Relaxed structures from a DFT study of Pd on Si's site in Si (Fd-3m)

They can include metastable forms and reference structures, such as a clean host or a free molecule. Learned potentials proposed many of the starting structures, and made any amorphous part.

A periodic cell (PdSi511, charge -1, net moment 1 μB), relaxed in r2SCAN:
512
Lattice="21.777 0 0 0 0 21.777 0 -21.777 0" pbc="T T T"
Si 13.612 -19.056 0.004
Si 10.888 -16.333 0.001
Si 16.337 -16.336 0
Si 2.723 -13.614 -0.001
Si 8.166 -13.61 0.001
Si 13.612 -13.611 0
Si 19.058 -13.615 0
Si 0.001 -10.89 0.004
Si 5.443 -10.886 0.004
Si 10.887 -10.887 0
Si 16.333 -10.89 0
Si 2.72 -8.165 0.002
Si 8.163 -8.161 0
Si 13.609 -8.165 0
Si 19.055 -8.166 0.002
Si 10.883 -5.441 0
Si 16.332 -5.444 0.002
Si 13.608 -2.721 0.004
Si 10.884 0.002 -0.001
Si 16.334 -0.002 0.002
Si 1.363 -20.418 1.353
Si 6.799 -20.417 1.355
Si 12.247 -20.416 1.363
Si 17.702 -20.418 1.356
Si 4.081 -17.699 1.355
Si 9.524 -17.695 1.36
Si 14.976 -17.696 1.363
Si 20.421 -17.699 1.356
Si 1.362 -14.981 1.355
Si 6.803 -14.974 1.36
Si 12.25 -14.972 1.361
Si 17.697 -14.976 1.363
Si 4.082 -12.251 1.363
Si 14.972 -12.251 1.362
Si 20.417 -12.254 1.363
Si 9.526 -12.248 1.361
Si 1.361 -9.527 1.365
Si 6.803 -9.522 1.363
Si 12.248 -9.526 1.362
Si 17.694 -9.529 1.362
Si 4.081 -6.796 1.356
Si 9.523 -6.801 1.363
Si 14.97 -6.805 1.362
Si 20.417 -6.803 1.362
Si 1.362 -4.078 1.355
Si 6.799 -4.077 1.356
Si 12.244 -4.081 1.363
Si 17.696 -4.082 1.362
Si 4.08 -1.359 1.353
Si 9.518 -1.359 1.355
Si 14.972 -1.36 1.365
Si 20.421 -1.36 1.355
Si 0.004 -19.059 2.72
Si 5.441 -19.058 2.721
Si 10.885 -19.055 2.723
Si 16.341 -19.057 2.72
Si 2.723 -16.339 2.721
Si 8.164 -16.335 2.723
Si 13.613 -16.334 2.721
Si 19.061 -16.338 2.72
Si 0.003 -13.619 2.72
Si 5.443 -13.614 2.723
Si 10.888 -13.61 2.721
Si 16.335 -13.613 2.722
Si 2.721 -10.889 2.725
Si 8.165 -10.886 2.721
Si 13.61 -10.888 2.722
Si 19.056 -10.89 2.722
Si 0.001 -8.163 2.724
Si 5.441 -8.157 2.72
Si 10.886 -8.164 2.722
Si 16.332 -8.166 2.722
Si 2.721 -5.437 2.721
Si 8.16 -5.438 2.72
Si 13.608 -5.442 2.722
Si 19.057 -5.442 2.724
Si 0.003 -2.719 2.721
Si 5.44 -2.717 2.72
Si 10.88 -2.719 2.72
Si 16.335 -2.721 2.724
Si 2.722 0 2.72
Si 8.16 0.001 2.721
Si 13.61 0 2.725
Si 19.061 -0.001 2.721
Si 4.081 -20.417 4.087
Si 9.521 -20.416 4.084
Si 14.978 -20.417 4.082
Si 20.422 -20.419 4.087
Si 1.364 -17.7 4.086
Si 6.802 -17.697 4.084
Si 12.25 -17.695 4.082
Si 17.701 -17.698 4.085
Si 4.083 -14.977 4.084
Si 9.527 -14.972 4.082
Si 14.974 -14.973 4.083
Si 20.42 -14.979 4.085
Si 1.362 -12.256 4.082
Si 17.695 -12.252 4.083
Si 6.804 -12.249 4.082
Si 12.249 -12.249 4.083
Si 4.082 -9.52 4.082
Si 9.525 -9.525 4.083
Si 14.971 -9.527 4.083
Si 20.417 -9.528 4.083
Si 1.361 -6.799 4.085
Si 6.8 -6.797 4.085
Si 12.247 -6.803 4.083
Si 17.694 -6.805 4.083
Si 4.08 -4.077 4.087
Si 9.519 -4.078 4.085
Si 14.971 -4.082 4.083
Si 20.419 -4.08 4.085
Si 1.362 -1.359 4.087
Si 6.799 -1.358 4.086
Si 12.243 -1.359 4.082
Si 17.7 -1.361 4.085
Si 8.16 -19.057 5.449
Si 13.615 -19.056 5.44
Si 5.442 -16.338 5.449
Si 10.889 -16.333 5.442
Si 16.337 -16.335 5.442
Si 2.722 -13.616 5.446
Si 8.166 -13.61 5.442
Si 13.612 -13.611 5.443
Si 19.058 -13.615 5.442
Si 0.001 -10.892 5.441
Si 5.443 -10.884 5.44
Si 10.888 -10.887 5.443
Si 16.333 -10.889 5.443
Si 2.722 -8.159 5.447
Si 8.163 -8.161 5.442
Si 13.609 -8.165 5.443
Si 19.055 -8.166 5.443
Si 10.884 -5.441 5.442
Si 16.332 -5.443 5.443
Si 13.607 -2.72 5.441
Si 10.883 0 5.446
Si 16.34 0 5.447
Si 2.722 -19.059 5.454
Si 19.062 -19.058 5.45
Si 0.003 -16.34 5.45
Si 0.003 -5.437 5.451
Si 5.441 -5.436 5.45
Si 2.722 -2.717 5.454
Si 8.159 -2.718 5.45
Si 19.061 -2.719 5.451
Si 0.005 0.001 5.454
Si 5.439 0 5.454
Si 1.366 -20.42 6.823
Si 6.799 -20.415 6.817
Si 12.251 -20.416 6.8
Si 17.704 -20.419 6.814
Si 4.084 -17.7 6.817
Si 9.527 -17.693 6.803
Si 14.975 -17.696 6.803
Si 20.425 -17.702 6.819
Si 1.365 -14.979 6.811
Si 6.805 -14.972 6.803
Si 12.25 -14.972 6.804
Si 17.698 -14.976 6.805
Si 14.973 -12.25 6.805
Si 20.418 -12.253 6.803
Si 4.083 -12.247 6.8
Si 9.527 -12.248 6.804
Si 1.361 -9.528 6.801
Si 6.803 -9.523 6.803
Si 12.248 -9.526 6.805
Si 17.694 -9.528 6.804
Si 4.079 -6.795 6.814
Si 9.523 -6.8 6.805
Si 14.97 -6.804 6.804
Si 20.415 -6.804 6.804
Si 1.36 -4.075 6.819
Si 6.796 -4.074 6.819
Si 12.245 -4.081 6.803
Si 17.694 -4.083 6.804
Si 4.078 -1.356 6.823
Si 9.52 -1.357 6.811
Si 14.97 -1.361 6.801
Si 20.423 -1.361 6.819
Si 0.008 -19.062 8.19
Si 5.436 -19.063 8.189
Si 10.893 -19.053 8.16
Si 16.336 -19.056 8.166
Si 2.722 -16.341 8.179
Si 8.167 -16.332 8.165
Si 13.615 -16.333 8.163
Si 19.059 -16.336 8.169
Si 0.002 -13.614 8.166
Si 5.445 -13.605 8.16
Si 10.889 -13.609 8.164
Si 16.336 -13.613 8.164
Si 2.722 -10.888 8.163
Si 8.166 -10.884 8.163
Si 13.611 -10.888 8.164
Si 19.056 -10.892 8.163
Si -0.001 -8.169 8.162
Si 5.442 -8.163 8.166
Si 10.886 -8.163 8.164
Si 16.332 -8.166 8.165
Si 2.722 -5.431 8.184
Si 8.162 -5.44 8.169
Si 13.607 -5.443 8.163
Si 19.055 -5.444 8.167
Si 0.009 -2.712 8.191
Si 5.437 -2.713 8.19
Si 10.885 -2.72 8.166
Si 16.329 -2.722 8.162
Si 2.723 0.001 8.197
Si 8.158 0 8.179
Si 13.611 0 8.163
Si 19.067 0.001 8.184
Si 9.534 -20.412 9.522
Si 14.972 -20.417 9.526
Si 6.808 -17.691 9.529
Si 12.253 -17.692 9.523
Si 17.697 -17.698 9.53
Si 4.087 -14.964 9.522
Si 9.529 -14.97 9.526
Si 14.975 -14.973 9.525
Si 20.42 -14.975 9.53
Si 17.695 -12.252 9.526
Si 1.362 -12.249 9.525
Si 6.806 -12.245 9.523
Si 12.25 -12.249 9.526
Si 4.082 -9.527 9.526
Si 9.525 -9.524 9.525
Si 14.971 -9.527 9.526
Si 20.415 -9.53 9.524
Si 1.357 -6.81 9.524
Si 6.8 -6.801 9.53
Si 12.246 -6.803 9.526
Si 17.692 -6.806 9.527
Si 9.524 -4.078 9.53
Si 14.968 -4.084 9.524
Si 20.414 -4.084 9.531
Si 12.249 -1.36 9.525
Si 17.689 -1.364 9.524
Si 4.08 -20.418 9.57
Si 20.438 -20.429 9.563
Si 1.375 -17.709 9.556
Si 4.07 -4.061 9.563
Si 1.366 -1.355 9.572
Si 6.79 -1.347 9.556
Si 13.612 -19.054 10.886
Si 19.059 -19.057 10.894
Si 8.181 -19.049 10.882
Si 0.003 -16.336 10.894
Si 5.449 -16.318 10.882
Si 10.896 -16.329 10.884
Si 16.335 -16.334 10.888
Si 2.723 -13.608 10.886
Si 8.17 -13.603 10.884
Si 13.614 -13.61 10.885
Si 19.056 -13.613 10.888
Si -0.001 -10.889 10.886
Si 5.444 -10.886 10.886
Si 10.889 -10.885 10.885
Si 16.333 -10.891 10.885
Si 2.721 -8.167 10.887
Si 8.165 -8.163 10.888
Si 13.607 -8.166 10.885
Si 19.052 -8.172 10.885
Si 21.774 -5.454 10.886
Si 5.441 -5.44 10.894
Si 10.886 -5.442 10.888
Si 16.326 -5.447 10.885
Si 8.162 -2.719 10.893
Si 13.609 -2.722 10.886
Si 19.044 -2.725 10.886
Si 10.89 0.002 10.886
Si 16.331 -0.001 10.887
Si 0.034 -21.767 10.961
Si 2.715 -19.079 10.952
Si 2.731 -2.687 10.961
Si 5.42 -0.007 10.951
Si 6.823 -20.398 12.247
Si 12.251 -20.414 12.248
Si 4.101 -17.676 12.247
Si 9.538 -17.685 12.247
Si 14.973 -17.694 12.249
Si 1.364 -14.97 12.25
Si 6.813 -14.961 12.247
Si 12.255 -14.968 12.248
Si 20.416 -12.25 12.249
Si 4.084 -12.247 12.248
Si 9.531 -12.244 12.248
Si 14.971 -12.249 12.248
Si 1.359 -9.529 12.249
Si 6.804 -9.526 12.249
Si 12.25 -9.528 12.248
Si 17.69 -9.532 12.248
Si 14.967 -6.808 12.248
Si 20.408 -6.814 12.249
Si 12.248 -4.083 12.249
Si 17.685 -4.091 12.249
Si 9.529 -1.357 12.25
Si 14.97 -1.362 12.249
Si 17.693 -20.419 12.251
Si 20.408 -17.686 12.254
Si 17.69 -14.968 12.251
Si 4.079 -6.806 12.251
Si 9.531 -6.808 12.251
Si 1.344 -4.094 12.253
Si 6.813 -4.091 12.254
Si 20.404 -1.377 12.253
Si 1.402 -20.44 12.374
Si 4.06 -1.32 12.373
Si 8.171 -21.771 13.609
Si 10.893 -19.051 13.609
Si 16.332 -19.056 13.61
Si 21.767 -19.046 13.614
Si 5.55 -18.949 13.597
Si 2.728 -16.328 13.609
Si 8.212 -16.287 13.606
Si 13.613 -16.331 13.61
Si 19.049 -16.326 13.613
Si 0.001 -13.61 13.61
Si 5.447 -13.606 13.609
Si 10.906 -13.592 13.608
Si 16.33 -13.608 13.611
Si 2.722 -10.888 13.61
Si 8.168 -10.885 13.61
Si 13.61 -10.889 13.609
Si 19.053 -10.891 13.61
Si 5.442 -8.166 13.61
Si 10.89 -8.168 13.611
Si 16.314 -8.185 13.609
Si 21.773 -8.17 13.61
Si 19.007 -5.491 13.608
Si 2.716 -5.448 13.61
Si 8.172 -5.45 13.613
Si 13.608 -5.445 13.61
Si 21.671 -2.827 13.608
Si 5.453 -2.732 13.614
Si 10.889 -2.72 13.61
Si 16.328 -2.725 13.61
Si 13.611 0 13.61
Si 19.051 -0.005 13.61
Pd 2.716 -0.007 13.784
Si 4.181 -20.318 14.826
Si 1.255 -1.466 14.856
Si 9.532 -20.412 14.97
Si 14.971 -20.416 14.972
Si 20.415 -20.421 14.969
Si 1.363 -17.69 14.966
Si 12.253 -17.691 14.972
Si 17.694 -17.696 14.972
Si 6.874 -17.624 14.977
Si 4.087 -14.967 14.97
Si 14.973 -14.971 14.973
Si 20.417 -14.971 14.972
Si 9.556 -14.942 14.973
Si 17.693 -12.251 14.973
Si 1.361 -12.249 14.972
Si 6.807 -12.246 14.972
Si 12.257 -12.241 14.974
Si 4.082 -9.527 14.972
Si 9.527 -9.526 14.973
Si 14.962 -9.536 14.974
Si 20.413 -9.531 14.972
Si 1.356 -6.809 14.972
Si 6.803 -6.805 14.972
Si 12.248 -6.805 14.973
Si 17.662 -6.836 14.974
Si 20.345 -4.154 14.978
Si 4.077 -4.084 14.969
Si 9.528 -4.082 14.972
Si 14.968 -4.085 14.972
Si 6.808 -1.359 14.966
Si 12.249 -1.36 14.972
Si 17.689 -1.365 14.972
Si 10.89 -21.774 16.333
Si 5.425 -21.741 16.263
Si 2.758 -19.073 16.263
Si 13.612 -19.054 16.333
Si 19.054 -19.062 16.329
Si 8.176 -19.045 16.331
Si 0.005 -16.332 16.329
Si 5.453 -16.323 16.331
Si 10.894 -16.328 16.333
Si 16.334 -16.334 16.333
Si 2.724 -13.609 16.333
Si 8.171 -13.604 16.333
Si 13.612 -13.61 16.334
Si 19.056 -13.611 16.333
Si -0.001 -10.89 16.334
Si 5.444 -10.887 16.333
Si 10.889 -10.886 16.334
Si 16.331 -10.891 16.334
Si 2.719 -8.167 16.333
Si 8.164 -8.165 16.333
Si 13.608 -8.167 16.334
Si 19.049 -8.173 16.334
Si 21.766 -5.455 16.334
Si 5.437 -5.444 16.329
Si 10.887 -5.443 16.333
Si 16.325 -5.45 16.334
Si 2.678 -2.714 16.276
Si 8.167 -2.716 16.329
Si 13.609 -2.722 16.334
Si 19.043 -2.733 16.334
Si 0.007 -0.043 16.277
Si 16.331 -0.002 16.333
Si 1.377 -20.437 17.622
Si 4.062 -1.344 17.622
Si 6.797 -20.416 17.669
Si 12.251 -20.415 17.695
Si 17.693 -20.418 17.694
Si 4.082 -17.702 17.669
Si 9.534 -17.691 17.696
Si 14.973 -17.695 17.696
Si 20.42 -17.699 17.684
Si 1.363 -14.971 17.693
Si 6.807 -14.964 17.696
Si 12.253 -14.971 17.697
Si 17.697 -14.975 17.693
Si 14.973 -12.252 17.697
Si 20.416 -12.251 17.696
Si 4.083 -12.248 17.695
Si 9.528 -12.245 17.697
Si 1.36 -9.529 17.696
Si 6.804 -9.526 17.696
Si 12.247 -9.526 17.697
Si 17.692 -9.532 17.698
Si 4.08 -6.805 17.694
Si 9.524 -6.802 17.693
Si 14.966 -6.807 17.698
Si 20.412 -6.814 17.697
Si 1.36 -4.084 17.678
Si 6.799 -4.078 17.684
Si 12.247 -4.082 17.696
Si 17.685 -4.087 17.697
Si 9.527 -1.359 17.693
Si 14.97 -1.362 17.696
Si 20.415 -1.361 17.679
Si 8.16 -21.77 19.042
Si 0.02 -19.076 19.012
Si 5.443 -19.055 19.037
Si 2.729 -16.338 19.042
Si 2.713 -5.445 19.049
Si 5.422 -2.701 19.012
Si 21.775 -2.724 19.039
Si 2.721 0 19.019
Si 19.054 -0.009 19.049
Si 10.892 -19.053 19.058
Si 16.334 -19.057 19.056
Si 8.167 -16.331 19.053
Si 13.613 -16.333 19.057
Si 19.061 -16.339 19.05
Si 0.002 -13.612 19.055
Si 5.446 -13.607 19.058
Si 10.889 -13.61 19.056
Si 16.335 -13.614 19.056
Si 2.722 -10.888 19.057
Si 8.165 -10.886 19.057
Si 13.61 -10.888 19.056
Si 19.055 -10.891 19.058
Si 5.441 -8.165 19.055
Si 10.885 -8.163 19.056
Si 16.331 -8.167 19.056
Si 21.774 -8.171 19.059
Si 8.16 -5.438 19.05
Si 13.607 -5.444 19.058
Si 19.053 -5.446 19.054
Si 10.887 -2.719 19.055
Si 16.328 -2.724 19.059
Si 13.61 0 19.057
Si 4.079 -20.42 20.393
Si 9.524 -20.415 20.411
Si 14.972 -20.417 20.419
Si 20.427 -20.42 20.394
Si 1.363 -17.707 20.393
Si 6.802 -17.697 20.407
Si 12.252 -17.694 20.42
Si 17.698 -17.697 20.414
Si 4.083 -14.975 20.411
Si 9.527 -14.971 20.417
Si 14.975 -14.974 20.418
Si 20.418 -14.976 20.414
Si 1.362 -12.251 20.418
Si 17.695 -12.253 20.418
Si 6.805 -12.246 20.42
Si 12.249 -12.249 20.417
Si 4.082 -9.526 20.419
Si 9.525 -9.524 20.418
Si 14.971 -9.528 20.418
Si 20.415 -9.531 20.421
Si 1.36 -6.806 20.416
Si 6.802 -6.8 20.414
Si 12.245 -6.804 20.418
Si 17.693 -6.806 20.418
Si 4.079 -4.071 20.394
Si 9.522 -4.08 20.414
Si 14.967 -4.083 20.421
Si 20.417 -4.081 20.41
Si 1.363 -1.358 20.394
Si 6.792 -1.358 20.393
Si 12.248 -1.36 20.418
Si 17.692 -1.362 20.416
Si 2.723 -19.06 21.763
Si 8.163 -19.054 21.773
Si 19.066 -19.061 21.765
Si 0.006 -16.344 21.764
Si 5.444 -16.336 21.773
Si -0.001 -5.442 21.775
Si 5.438 -5.432 21.765
Si 2.72 -2.717 21.764
Si 8.154 -2.716 21.764
Si 19.057 -2.723 21.775
Si 0.005 -0.002 21.764
Si 5.438 0.002 21.763
